Relaxed point defects in TaZn2AgNa2O6 (C2/m)

Each is one defect in a periodic cell, named by the atoms that it adds and removes. Nearby atoms may have rearranged, and its site needn't be the most stable one. Unless it was free, the lattice is the bulk crystal's, which may come from another functional.

Zn in place of one Ta atom (Ag8Na16O48Ta7Zn17, charge -2, atomic moments summing to 1 μB), relaxed in r2SCAN:
96
Lattice="-10.8109 0 0.0538 1.8344 9.2361 -5.5163 1.8344 -9.2361 -5.5163" pbc="T T T"
O -0.931 -1.492 -9.906
O -3.368 -0.002 -9.857
O 1.853 -0.003 -9.899
O -0.928 1.487 -9.909
O -6.246 -1.584 -9.821
O -6.243 1.579 -9.823
Na 2.764 -1.55 -8.365
Na 2.765 1.547 -8.364
Na 0.041 -2.992 -8.255
Na -2.648 -1.594 -8.263
Ag -5.419 -0.002 -8.328
Ag 0.086 -0.001 -8.297
Na -2.647 1.592 -8.265
Na 0.043 2.988 -8.256
Na -5.355 -3.039 -8.239
Na -5.353 3.035 -8.24
O -1.685 -6.072 -6.605
O -7.059 -6.045 -6.646
O -4.579 -4.606 -6.582
O 0.804 -4.606 -6.576
O -7.066 -3.111 -6.589
O -1.694 -3.12 -6.599
O -4.372 -1.452 -6.64
O 1.038 -1.481 -6.631
O -7.29 -0.002 -6.553
O -1.885 -0.002 -6.569
O -4.371 1.45 -6.639
O 1.039 1.478 -6.631
O -7.064 3.106 -6.59
O -1.693 3.116 -6.598
O -4.58 4.602 -6.582
O 0.805 4.603 -6.574
O -7.065 6.039 -6.646
O -1.685 6.069 -6.603
Zn -6.378 -7.783 -5.464
Zn -0.761 -7.784 -5.531
Zn 1.832 -6.262 -5.518
Zn -3.571 -6.167 -5.491
Ta -6.279 -4.639 -5.495
Ta -0.863 -4.636 -5.489
Zn -3.572 -3.094 -5.49
Zn 1.835 -3.093 -5.52
Zn -6.28 -1.533 -5.486
Zn -0.862 -1.533 -5.5
Ta -3.57 -0.002 -5.494
Ta 1.835 -0.002 -5.521
Zn -6.279 1.528 -5.488
Zn -0.862 1.53 -5.499
Zn -3.57 3.089 -5.491
Zn 1.835 3.089 -5.519
Ta -6.278 4.633 -5.495
Ta -0.863 4.633 -5.487
Zn -3.571 6.16 -5.491
Zn 1.835 6.257 -5.518
Zn -6.381 7.777 -5.458
Zn -0.757 7.777 -5.53
Ta -3.572 9.232 -5.488
O -5.455 -6.07 -4.377
O -7.944 -4.606 -4.408
O -2.557 -4.606 -4.399
O -5.446 -3.117 -4.386
O -0.075 -3.11 -4.395
O -8.182 -1.481 -4.354
O -5.256 -0.002 -4.417
O 0.147 -0.002 -4.435
O -8.18 1.477 -4.355
O -5.446 3.114 -4.386
O -0.075 3.107 -4.394
O -7.944 4.599 -4.407
O -2.559 4.601 -4.399
O -5.457 6.068 -4.379
O -0.075 -6.046 -4.341
O -2.771 -1.454 -4.346
O -2.77 1.448 -4.345
O -0.079 6.041 -4.338
Ag 0.916 -4.621 -2.761
Ag 0.917 4.616 -2.76
Ag -4.487 -4.618 -2.733
Na -7.183 -2.993 -2.731
Na -1.786 -3.038 -2.744
Na -4.494 -1.594 -2.72
Ag -7.223 -0.002 -2.689
Ag -1.721 -0.002 -2.66
Na -4.495 1.591 -2.719
Na -7.182 2.988 -2.731
Na -1.787 3.033 -2.744
Ag -4.489 4.616 -2.734
Na -9.905 -1.547 -2.622
Na -9.904 1.545 -2.622
O -0.894 -1.583 -1.166
O -0.895 1.577 -1.166
O -6.214 -1.492 -1.075
O -8.994 -0.004 -1.089
O -3.776 -0.003 -1.125
O -6.217 1.487 -1.073
Zn -10.808 -0.003 0.051

Ta in place of one O atom (Ag8Na16O47Ta9Zn16, charge +1), loosely relaxed in r2SCAN:
96
Lattice="-10.8109 0 0.0538 1.8344 9.2361 -5.5163 1.8344 -9.2361 -5.5163" pbc="T T T"
Ta -1.663 -0.082 -10.834
Ta 3.589 0.041 -10.845
O -6.279 -1.587 -10.007
O -3.391 0.055 -9.761
O -0.949 1.518 -9.837
O -0.998 -1.479 -9.722
O 2.059 0.076 -9.718
Na -5.279 -2.761 -8.371
Ag -5.755 0.46 -8.359
Ag -2.604 -4.538 -8.26
Ag 2.567 -4.635 -8.166
Na -0.019 -2.944 -8.239
Na 2.679 -1.588 -8.172
Ag 0.075 0.055 -8.154
Na 0.038 3.029 -8.231
Ag 2.619 4.595 -8.193
Na -2.696 -1.556 -8.144
Na -2.595 1.595 -8.081
Na 2.598 1.624 -7.986
Na -5.273 3.081 -7.994
O -6.896 -3.227 -6.882
O -6.75 -6.274 -6.698
O 0.646 -4.571 -6.709
O -6.934 6.116 -6.736
O -1.734 -6.143 -6.586
O -1.748 -3.142 -6.56
O -4.418 -1.443 -6.578
O -4.384 1.444 -6.56
O -7.053 3.19 -6.61
O -1.679 3.18 -6.603
O -4.533 4.617 -6.573
O -1.719 6.136 -6.588
O 0.973 -1.387 -6.518
O -1.854 -0.01 -6.509
O 0.768 4.642 -6.538
O -4.478 -4.694 -6.446
O -7.237 0.071 -6.364
O 1 1.438 -6.387
O -4.598 -7.788 -6.338
Ta -6.305 -4.55 -5.657
Zn 1.616 -3.214 -5.568
Zn -6.239 -1.551 -5.646
Ta -6.306 4.68 -5.561
Zn -0.807 7.689 -5.57
Zn -0.843 -7.689 -5.509
Zn -3.491 -6.163 -5.479
Ta -0.898 -4.628 -5.519
Zn -3.551 -3.078 -5.455
Zn -0.852 -1.512 -5.469
Ta -3.588 0.02 -5.461
Zn -0.865 1.53 -5.501
Ta -0.949 4.627 -5.458
Zn -3.607 6.127 -5.503
Zn -6.29 7.653 -5.51
Zn -3.617 3.092 -5.412
Zn 1.739 3.173 -5.437
Zn 1.702 6.157 -5.407
Zn -6.307 1.578 -5.318
Ta -8.909 -0.04 -5.157
Ta -6.378 -7.71 -5.11
Zn -8.899 -6.469 -4.926
O -7.992 -4.698 -4.65
O -8.159 -1.852 -4.635
O -7.934 4.751 -4.461
O -0.024 -6.114 -4.391
O -5.525 -3.196 -4.438
O -2.715 -1.52 -4.369
O -2.694 1.533 -4.399
O -5.456 3.177 -4.373
O -2.596 4.656 -4.375
O -5.438 6.103 -4.385
O -0.143 6.166 -4.361
O -2.543 -4.66 -4.346
O -0.102 -3.207 -4.347
O -0.154 3.227 -4.295
O -5.678 -6.135 -4.234
O 0.266 -0.062 -4.199
O -5.075 0.013 -4.238
O -8.222 1.809 -4.248
Ag -6.957 -0.803 -3.062
Na -7.255 -3.378 -2.888
Ag -4.426 -4.596 -2.779
Ag -1.845 -0.076 -2.775
Na -7.08 3.558 -2.832
Na -1.781 -3.036 -2.733
Na -4.364 -1.618 -2.666
Na -4.528 1.587 -2.669
Na 0.517 1.703 -2.724
Na -1.907 3.013 -2.716
Na -9.887 -1.633 -2.588
Zn -7.825 1.213 -2.34
O -0.987 1.309 -1.126
O -6.209 -1.436 -0.967
O -0.806 -1.445 -1.019
O -3.731 -0.012 -0.936
O -9.079 0.227 -0.824

Ta in place of one O atom (Ag8Na16O47Ta9Zn16, charge +3), loosely relaxed in r2SCAN:
96
Lattice="-10.8109 0 0.0538 1.8344 9.2361 -5.5163 1.8344 -9.2361 -5.5163" pbc="T T T"
O 1.815 -0.005 -10.172
O -1.012 -1.422 -10.028
Ta -5.766 0.09 -9.966
O -0.967 1.376 -9.982
O -6.318 -1.634 -9.541
O -6.396 1.737 -9.444
Na -2.557 -1.654 -8.302
Ag 0.077 -0.004 -8.277
Na -2.54 1.676 -8.276
Ag -2.63 -4.602 -8.234
Na 0.082 -3.076 -8.209
Na -5.247 -3.044 -8.167
Na 2.662 -1.709 -8.227
Na 2.625 1.732 -8.177
Na 0.063 3.088 -8.201
Ag -8.009 4.619 -8.168
Ag -2.611 4.628 -8.222
Ag -7.993 -4.637 -8.136
Na -5.221 3.076 -8.137
Ag -5.68 -0.056 -7.372
O -7.666 0.006 -6.778
O -4.153 -1.527 -6.713
O -1.809 0.007 -6.679
O -4.195 1.531 -6.69
O -1.633 -6.109 -6.568
O -4.568 -4.608 -6.596
O -1.636 -3.177 -6.636
O 0.901 -1.514 -6.593
O 0.918 1.539 -6.555
O -1.639 3.162 -6.592
O -4.571 4.638 -6.556
O -7.036 6.12 -6.588
O -1.694 6.07 -6.56
O -6.962 -6.214 -6.524
O 0.871 -4.605 -6.542
O -7.031 -3.128 -6.538
O -7.034 3.116 -6.506
O 0.845 4.589 -6.537
Ta -3.462 0.001 -5.651
Zn -5.97 7.6 -5.745
Zn -5.791 -7.643 -5.588
Ta 1.73 -0.007 -5.578
Zn -3.474 -6.04 -5.524
Ta -6.246 -4.657 -5.498
Ta -0.822 -4.564 -5.489
Zn -3.564 -3.105 -5.498
Zn -0.876 -1.564 -5.501
Zn -0.863 1.567 -5.483
Zn -3.525 3.11 -5.512
Ta -6.25 4.627 -5.462
Ta -0.816 4.568 -5.454
Zn -8.954 -6.128 -5.366
Zn -8.953 -3.107 -5.438
Zn -8.956 3.098 -5.417
Zn -3.504 6.045 -5.449
Zn -8.947 6.124 -5.395
Zn -0.946 7.524 -5.387
Zn -0.938 -7.533 -5.323
Zn -6.315 1.615 -5.26
Zn -6.344 -1.628 -5.223
O -5.296 -0.008 -4.632
O -2.74 -1.485 -4.451
O -5.299 -6.065 -4.372
O -7.887 -4.63 -4.376
O -2.509 -4.614 -4.399
O -5.405 -3.172 -4.352
O -0.046 -3.148 -4.351
O -8.179 -1.477 -4.387
O 0.124 0 -4.371
O -8.146 1.442 -4.364
O -2.739 1.479 -4.45
O -7.905 4.643 -4.355
O -2.513 4.599 -4.36
O -5.381 6.16 -4.417
O -0.038 -6.069 -4.319
O -5.41 3.188 -4.324
O -0.024 3.159 -4.311
O -0.046 6.084 -4.324
Ag -1.778 0.003 -2.992
Na -4.413 -1.685 -2.856
Na -4.379 1.689 -2.852
Na -1.824 -3.116 -2.773
Na 0.933 -1.701 -2.82
Ag -7.235 0.04 -2.768
Na -1.798 3.094 -2.751
Na -7.146 -3.096 -2.745
Na -9.831 1.665 -2.732
Na -7.138 3.078 -2.72
O -6.169 -1.405 -1.279
O -3.65 -0.027 -1.35
O -0.826 1.745 -1.264
O -0.9 -1.798 -1.232
O -6.041 1.535 -1.236
O -9.479 -0.118 -1.012
Ta -0.601 -0.018 -0.638
Ta -5.159 0.003 -0.296

Ta in place of one O atom (Ag8Na16O47Ta9Zn16, charge -1), loosely relaxed in r2SCAN:
96
Lattice="-10.8109 0 0.0538 1.8344 9.2361 -5.5163 1.8344 -9.2361 -5.5163" pbc="T T T"
Ta -1.62 0.031 -10.981
Ta -6.853 0.139 -10.858
O -0.937 -1.489 -9.898
O 2.08 0.053 -9.938
O -1.001 1.534 -9.854
O -3.257 -0.012 -9.678
Ta -4.605 1.318 -9.72
Na 2.677 -1.636 -8.358
Ag 2.613 -4.547 -8.304
Na -0.047 -2.963 -8.285
Na -5.394 -2.838 -8.291
Ag 0.142 -0.004 -8.332
Na 0.047 3.075 -8.261
Ag -2.627 -4.587 -8.235
Na -2.701 -1.603 -8.186
Na 2.572 1.661 -8.189
Ag -8.025 4.551 -8.226
Ag -6.023 0.166 -7.995
Na -2.39 1.587 -7.985
Na -5.387 3.181 -7.82
O -6.945 -5.949 -6.972
O 0.666 -4.484 -6.72
O -7.043 5.979 -6.679
O -1.615 -6.177 -6.604
O -1.803 -3.159 -6.597
O -7.024 -3.084 -6.638
O 0.994 -1.46 -6.638
O -4.423 -1.412 -6.585
O 0.995 1.437 -6.584
O -1.666 3.17 -6.607
O 0.812 4.617 -6.568
O -1.721 6.078 -6.62
O -4.559 -4.697 -6.458
O -1.879 -0.043 -6.538
O -4.27 1.539 -6.476
O -4.561 4.694 -6.47
O -7.12 3.114 -6.425
O -7.302 -0.073 -6.285
Zn 1.806 6.174 -5.71
Zn -0.632 -7.723 -5.59
Zn -3.437 -6.162 -5.601
Ta -6.376 -4.642 -5.642
Zn 1.744 -3.088 -5.587
Zn -6.358 7.74 -5.607
Zn -0.661 7.764 -5.555
Ta -0.834 -4.625 -5.536
Zn -0.93 -1.554 -5.504
Ta -3.587 -0.024 -5.471
Zn -0.9 1.524 -5.461
Ta -0.893 4.657 -5.479
Zn -3.556 6.185 -5.507
Zn -3.605 -3.123 -5.41
Zn -6.261 -1.582 -5.402
Ta 1.764 -0.021 -5.4
Zn -6.271 1.559 -5.381
Zn -8.982 3.098 -5.399
Zn -3.537 3.106 -5.393
Ta -6.283 4.708 -5.363
Zn -8.788 -6.465 -4.938
O -8.07 -4.571 -4.58
O -8.161 7.563 -4.566
O -0.053 -6.052 -4.359
O -2.559 -4.667 -4.414
O -5.508 -3.167 -4.391
O -0.132 -3.146 -4.405
O 0.087 -0.044 -4.397
O -0.075 3.126 -4.429
O -2.54 4.6 -4.359
O -0.155 6.116 -4.363
O -8.302 -1.574 -4.311
O -2.806 -1.515 -4.349
O -5.219 0.041 -4.319
O -2.676 1.437 -4.306
O -5.401 3.168 -4.327
O -7.915 4.645 -4.318
O -5.503 6.175 -4.324
O -5.836 -6.016 -4.174
O -8.253 1.476 -4.246
Ag -7.082 -0.176 -2.868
Na 0.683 1.628 -2.874
Ag -4.471 -4.649 -2.786
Na -7.225 -3.087 -2.779
Na -1.835 -3.034 -2.772
Na 0.764 -1.732 -2.825
Na -7.053 3.115 -2.821
Na -4.458 -1.628 -2.698
Ag -1.724 -0.011 -2.682
Na -4.376 1.591 -2.737
Na -1.744 3.03 -2.703
O -9.289 -0.199 -1.466
O -0.887 -1.539 -1.196
O -6.069 1.454 -1.196
Zn -8.178 1.397 -1.099
O -0.718 1.55 -1.075
O -6.317 -1.386 -0.992
O -3.69 -0.02 -1.009

Ta in place of one O atom (Ag8Na16O47Ta9Zn16, charge -3), loosely relaxed in r2SCAN:
96
Lattice="-10.8109 0 0.0538 1.8344 9.2361 -5.5163 1.8344 -9.2361 -5.5163" pbc="T T T"
Ta -1.644 -0.041 -10.951
Ta -7.06 0.102 -10.711
O -6.344 -1.651 -9.896
O -3.388 -0.015 -9.852
O -0.959 -1.494 -9.806
O 1.942 0.003 -9.781
O -0.922 1.441 -9.808
Na -0.044 -2.954 -8.251
Na -5.34 -2.828 -8.264
Ag -2.642 -4.602 -8.215
Na -2.663 -1.568 -8.213
Ag 0.124 0.041 -8.151
Ag -5.759 0.443 -8.206
Na -0.016 3.038 -8.234
Ag 2.661 4.672 -8.226
Ag -8.025 -4.585 -8.069
Na -8.081 -1.567 -8.143
Na -2.583 1.601 -8.148
Na -5.216 3.103 -8.112
Na 2.575 1.618 -8.014
O -6.897 6.116 -6.77
O 0.533 -4.49 -6.69
O -4.294 -1.344 -6.653
O -6.984 3.159 -6.658
O -6.724 -6.584 -6.647
O -4.617 -4.628 -6.627
O -6.938 -2.809 -6.551
O -4.296 1.505 -6.558
O -1.717 3.193 -6.621
O -4.517 4.632 -6.604
O 0.733 4.613 -6.567
O -1.698 6.145 -6.572
O -1.762 -6.152 -6.53
O -1.836 -3.123 -6.549
O 0.971 -1.388 -6.517
O -1.786 0.023 -6.529
O 1.012 1.465 -6.393
O -7.285 0.082 -6.248
Ta -6.414 -4.633 -5.823
Zn 1.854 -3.192 -5.837
Ta -6.28 4.673 -5.612
Zn -0.822 -7.716 -5.467
Ta -0.932 -4.604 -5.468
Zn -6.038 -1.442 -5.527
Ta -3.486 0.051 -5.492
Zn -0.812 1.548 -5.452
Zn 1.711 3.149 -5.464
Zn -3.581 6.163 -5.503
Zn -0.744 7.755 -5.468
Zn -3.66 -6.16 -5.439
Zn -3.616 -3.091 -5.43
Zn -0.817 -1.543 -5.44
Zn -3.576 3.103 -5.447
Ta -0.951 4.643 -5.448
Zn 1.679 6.184 -5.443
Zn -6.333 7.635 -5.449
Zn -6.331 1.599 -5.288
Ta -6.509 -7.854 -5.079
Ta -8.899 -0.08 -5.069
Zn -8.929 -6.485 -4.888
O -7.953 -4.733 -4.623
O -7.942 4.723 -4.604
O -5.457 -3.174 -4.462
O -2.67 -4.685 -4.383
O -8.567 -1.89 -4.367
O -2.696 -1.467 -4.362
O -5.453 3.186 -4.381
O -2.632 4.653 -4.377
O -5.457 6.093 -4.384
O -5.527 -6.202 -4.342
O -0.085 -6.075 -4.326
O -0.274 -3.202 -4.281
O -5.051 0.033 -4.313
O -2.684 1.545 -4.349
O -0.203 3.223 -4.305
O -0.152 6.082 -4.309
O 0.192 0.073 -4.206
O -8.239 1.813 -4.227
Ag -6.922 -0.874 -3.119
Na -7.25 -3.397 -2.96
Na -7.196 3.459 -2.932
Ag -4.518 -4.557 -2.799
Na -1.831 -3.018 -2.674
Na -4.314 -1.601 -2.681
Ag -1.766 -0.037 -2.684
Na -4.523 1.594 -2.678
Na 0.554 1.824 -2.677
Na -1.879 3.045 -2.654
Na -9.93 -1.579 -2.528
Zn -7.808 1.079 -2.284
O -6.169 -1.467 -1.035
O -0.829 -1.494 -1.032
O -3.714 -0.008 -1.026
O -6.219 1.416 -0.98
O -0.927 1.408 -1.046
O -9.085 -0.028 -0.945

Ta in place of one O atom (Ag8Na16O47Ta9Zn16, charge +4, atomic moments summing to 0.8 μB), loosely relaxed in r2SCAN:
96
Lattice="-10.8109 0 0.0538 1.8344 9.2361 -5.5163 1.8344 -9.2361 -5.5163" pbc="T T T"
O 1.819 -0.01 -10.113
O -1.04 -1.428 -10.026
O -0.978 1.377 -9.966
Ta -5.64 0.056 -9.895
O -6.348 -1.654 -9.648
O -6.383 1.707 -9.573
Na -2.536 -1.676 -8.291
Ag 0.059 0.001 -8.253
Na -2.541 1.69 -8.268
Ag -7.999 -4.614 -8.155
Ag -2.634 -4.611 -8.235
Na 0.088 -3.088 -8.21
Na -5.246 -3.037 -8.196
Na 2.666 -1.708 -8.239
Na 2.656 1.734 -8.202
Na -5.226 3.064 -8.168
Na 0.074 3.087 -8.208
Ag -8.026 4.609 -8.189
Ag -2.616 4.633 -8.222
Ag -5.691 -0.095 -7.3
O -7.674 0.017 -6.804
O -4.132 -1.513 -6.731
O -1.787 0.012 -6.672
O -4.192 1.516 -6.698
O -1.641 -6.105 -6.576
O -4.572 -4.596 -6.596
O 0.874 -4.618 -6.554
O -1.634 -3.177 -6.642
O -7.028 -3.094 -6.554
O 0.899 -1.519 -6.606
O 0.922 1.554 -6.561
O -1.639 3.163 -6.601
O -4.574 4.634 -6.56
O -7.067 6.079 -6.605
O -1.701 6.077 -6.567
O -6.994 -6.166 -6.549
O -7.019 3.08 -6.533
O 0.847 4.61 -6.549
Zn -5.965 7.479 -5.756
Zn -5.823 -7.521 -5.619
Ta -3.429 0.008 -5.634
Ta 1.711 -0.004 -5.593
Zn -3.48 -6.022 -5.514
Ta -6.258 -4.597 -5.51
Ta -0.831 -4.557 -5.495
Zn -3.561 -3.096 -5.502
Zn -0.872 -1.561 -5.495
Zn -0.857 1.567 -5.476
Zn -3.529 3.098 -5.515
Ta -6.261 4.565 -5.484
Ta -0.828 4.564 -5.47
Zn -8.954 -6.088 -5.395
Zn -8.972 -3.098 -5.436
Zn -8.972 3.089 -5.41
Zn -3.511 6.023 -5.432
Zn -8.957 6.081 -5.414
Zn -0.997 7.519 -5.36
Zn -0.969 -7.52 -5.319
Zn -6.355 -1.619 -5.186
Zn -6.317 1.596 -5.234
O -5.278 -0.014 -4.631
O -5.311 -6.035 -4.372
O -7.886 -4.616 -4.379
O -2.497 -4.609 -4.393
O -0.042 -3.148 -4.358
O -8.188 -1.47 -4.395
O -2.737 -1.486 -4.441
O 0.131 0.004 -4.362
O -8.145 1.43 -4.362
O -2.727 1.477 -4.43
O -7.901 4.611 -4.363
O -2.502 4.593 -4.357
O -5.385 6.123 -4.413
O -0.037 6.098 -4.351
O -0.022 -6.08 -4.343
O -5.404 -3.164 -4.346
O -5.4 3.172 -4.327
O -0.022 3.171 -4.318
Ag -1.757 -0.01 -2.944
Na -7.154 -3.106 -2.75
Na -1.82 -3.102 -2.771
Na -9.868 -1.692 -2.774
Na -4.418 -1.677 -2.845
Ag -7.237 0.045 -2.781
Na -4.381 1.689 -2.842
Na -9.838 1.683 -2.741
Na -7.138 3.087 -2.725
Na -1.79 3.081 -2.746
O -0.88 -1.706 -1.286
O -6.205 -1.358 -1.272
O -3.637 -0.023 -1.3
O -0.836 1.657 -1.279
O -6.061 1.529 -1.213
O -9.398 -0.078 -0.833
Ta -0.596 -0.027 -0.525
Ta -5.17 0.013 -0.274

Ta in place of one Na atom (Ag8Na15O48Ta9Zn16, charge +4), loosely relaxed in r2SCAN:
96
Lattice="-10.8109 0 0.0538 1.8344 9.2361 -5.5163 1.8344 -9.2361 -5.5163" pbc="T T T"
Ta -1.714 -0.004 -10.961
Ta -7.158 -0.038 -10.877
O -6.328 -1.517 -9.856
O -0.915 -1.525 -9.918
O -3.378 -0.009 -9.896
O -0.942 1.492 -9.903
O 2.121 0.146 -9.587
O -6.528 1.546 -9.533
Ag 2.747 -4.613 -8.274
Na 0.055 -3.026 -8.296
Na 2.748 -1.7 -8.281
Ag -5.189 -0.062 -8.285
Na -2.658 1.599 -8.25
Ta 2.746 1.701 -8.278
Na -0.103 3.064 -8.25
Na -5.367 -3.024 -8.199
Na -2.656 -1.665 -8.249
Ag -0.126 -0.065 -8.212
Na -5.212 3.063 -8.249
Ag -2.655 4.586 -8.25
O 1.209 1.553 -6.973
O -7.126 2.883 -6.992
O -7.45 0.141 -6.935
O -1.648 -3.133 -6.654
O -7.074 -6.109 -6.615
O -4.555 -4.625 -6.579
O -7.068 -3.141 -6.588
O -4.4 -1.525 -6.581
O 1.011 -1.523 -6.645
O -1.941 -0.009 -6.607
O -4.376 1.496 -6.593
O -1.703 3.097 -6.565
O -4.635 4.642 -6.602
O 0.772 4.619 -6.581
O -7.097 6.148 -6.599
O -1.698 6.056 -6.635
O -1.615 -6.09 -6.494
O 0.807 -4.705 -6.459
Zn -6.116 -7.677 -5.599
Ta 1.845 -0.038 -5.634
Zn -3.534 6.145 -5.572
Zn -0.884 -7.699 -5.494
Zn -8.874 -6.14 -5.525
Zn -3.544 -6.144 -5.495
Ta -6.245 -4.631 -5.486
Ta -0.932 -4.47 -5.539
Zn -8.952 -3.127 -5.49
Zn -6.209 -1.603 -5.453
Zn -0.901 -1.464 -5.464
Ta -3.6 -0.004 -5.539
Zn -6.262 1.548 -5.486
Zn -3.602 3.092 -5.484
Zn 1.722 3.095 -5.456
Ta -0.902 4.606 -5.496
Zn 1.803 6.111 -5.49
Zn -0.936 7.636 -5.523
Zn -6.247 7.775 -5.523
Zn -3.609 -3.092 -5.415
Zn -1.033 1.558 -5.385
Ta -6.212 4.778 -5.433
O 0.178 0.134 -4.606
O -8.08 -1.383 -4.486
O -5.33 -0.02 -4.472
O -8.155 1.482 -4.537
O -5.531 3.151 -4.484
O -7.955 4.53 -4.528
O -5.446 -6.14 -4.416
O -7.921 -4.618 -4.401
O -2.513 -4.595 -4.374
O -0.046 -3.092 -4.382
O -2.748 -1.475 -4.391
O -0.072 3.126 -4.367
O -2.59 4.612 -4.401
O -0.078 6.096 -4.393
O -5.448 -3.182 -4.345
O -2.811 1.431 -4.328
O -5.5 6.109 -4.317
O -0.02 -6.343 -4.001
Ag 0.911 -4.45 -2.752
Na 0.92 -1.526 -2.769
Ag -7.147 0.006 -2.77
Na 0.913 1.597 -2.762
Na -7.197 3.015 -2.783
Na -7.176 -3.023 -2.737
Na -1.806 -3.016 -2.728
Na -4.49 -1.6 -2.732
Ag -1.834 0.007 -2.698
Na -4.49 1.545 -2.732
Na -1.784 3.014 -2.681
Ag -4.488 4.472 -2.73
O -6.234 -1.476 -1.077
O -6.172 1.432 -1.14
O -0.9 -1.386 -0.988
O -3.656 -0.022 -0.996
O -9.159 0.134 -0.871
O -0.821 1.484 -0.942

Ta in place of one Ag atom (Ag7Na16O48Ta9Zn16, charge +4), loosely relaxed in r2SCAN:
96
Lattice="-10.8109 0 0.0538 1.8344 9.2361 -5.5163 1.8344 -9.2361 -5.5163" pbc="T T T"
O -6.321 -1.504 -9.915
O -0.959 -1.529 -9.925
O -3.404 0.026 -9.899
O 1.983 -0.008 -9.941
O -0.879 1.428 -9.872
O -6.324 1.48 -9.881
Na -5.379 -2.968 -8.332
Na 2.751 -1.604 -8.28
Ag 0.056 -0.05 -8.258
Na 2.748 1.461 -8.279
Na -5.278 2.969 -8.295
Ta 2.737 4.613 -8.26
Na 0.082 -2.986 -8.176
Na -2.654 -1.568 -8.249
Ag -5.369 -0.031 -8.244
Na -2.656 1.564 -8.249
Na -0.045 2.942 -8.198
O -7.168 3.303 -6.965
O 1.156 4.615 -6.956
O -7.168 5.923 -6.966
O -4.553 -4.621 -6.784
O -4.349 -1.527 -6.576
O 1.015 -1.517 -6.588
O -7.292 -0.017 -6.563
O -1.91 0.026 -6.602
O -4.434 1.439 -6.624
O 1.011 1.459 -6.623
O -1.691 3.165 -6.574
O -4.533 4.616 -6.561
O -1.69 6.067 -6.574
O -1.555 -6.128 -6.453
O -7.132 -6.028 -6.523
O -7.132 -3.211 -6.522
O -1.554 -3.114 -6.453
O 0.832 -4.62 -6.385
Ta -6.025 -4.62 -5.649
Zn -3.626 3.017 -5.581
Zn -3.625 6.214 -5.582
Zn -0.864 -7.819 -5.532
Zn -6.266 -7.713 -5.474
Zn -8.88 -6.145 -5.451
Zn -6.265 -1.527 -5.473
Zn -0.864 -1.421 -5.534
Ta -3.575 0.001 -5.494
Ta 1.833 -0.006 -5.523
Zn -6.28 1.419 -5.455
Zn -0.88 1.521 -5.502
Zn 1.753 3.082 -5.537
Ta -6.272 4.616 -5.548
Zn 1.752 6.148 -5.536
Zn -0.881 7.71 -5.503
Zn -6.281 7.814 -5.453
Zn -3.504 -6.233 -5.394
Ta -0.881 -4.62 -5.417
Zn -8.88 -3.094 -5.449
Zn -3.504 -3.007 -5.395
Ta -1.073 4.615 -5.377
O -7.968 4.616 -4.551
O -5.584 3.109 -4.523
O -0.008 3.195 -4.461
O -0.009 6.035 -4.46
O -5.584 6.123 -4.522
O -5.45 -6.062 -4.424
O -2.632 -4.62 -4.429
O -5.449 -3.179 -4.423
O -8.158 -1.485 -4.363
O -2.714 -1.433 -4.356
O -5.239 -0.031 -4.383
O 0.149 0.001 -4.422
O -8.155 1.499 -4.398
O -2.794 1.525 -4.408
O -2.566 4.616 -4.249
O -0.022 -5.922 -3.976
O -8.37 -4.622 -3.96
O -0.021 -3.319 -3.975
Na -7.113 -2.975 -2.778
Na 0.916 -1.47 -2.761
Na 0.917 1.6 -2.764
Na -7.213 2.963 -2.817
Ag -4.492 -4.621 -2.732
Na -1.878 -2.946 -2.681
Na -4.491 -1.57 -2.733
Ag -7.203 0.026 -2.728
Ag -1.778 0.043 -2.742
Na -4.49 1.561 -2.734
Na -1.752 2.983 -2.66
Ag -9.874 4.616 -2.722
Ag -4.47 4.615 -2.742
O -0.821 -1.467 -1.108
O -6.269 -1.444 -1.108
O -3.744 -0.03 -1.085
O -6.184 1.523 -1.059
O -0.819 1.512 -1.073
O -9.126 0.013 -1.047
Ta -5.409 -0.005 0.022
Ta -0.002 0.001 -0.009
